Relaxed structures: RbLiMgF4

In RbLiMgF4, every Li atom was replaced by Na or Cu. Each began in the structure of RbLiMgF4, and the atoms and the lattice relaxed within its symmetry.

RbNaMgF4 (P4/mmm), unstable to distortion according to a learned potential, relaxed in PBEsol (VASP):
{"group": "P4/mmm", "cell": {"a": 4.144, "c": 6.872}, "sites": [["F", "2f", 0, 0.5, 0], ["F", "2g", 0, 0, 0.2795], ["Mg", "1a", 0, 0, 0], ["Na", "1c", 0.5, 0.5, 0], ["Rb", "1d", 0.5, 0.5, 0.5]]}
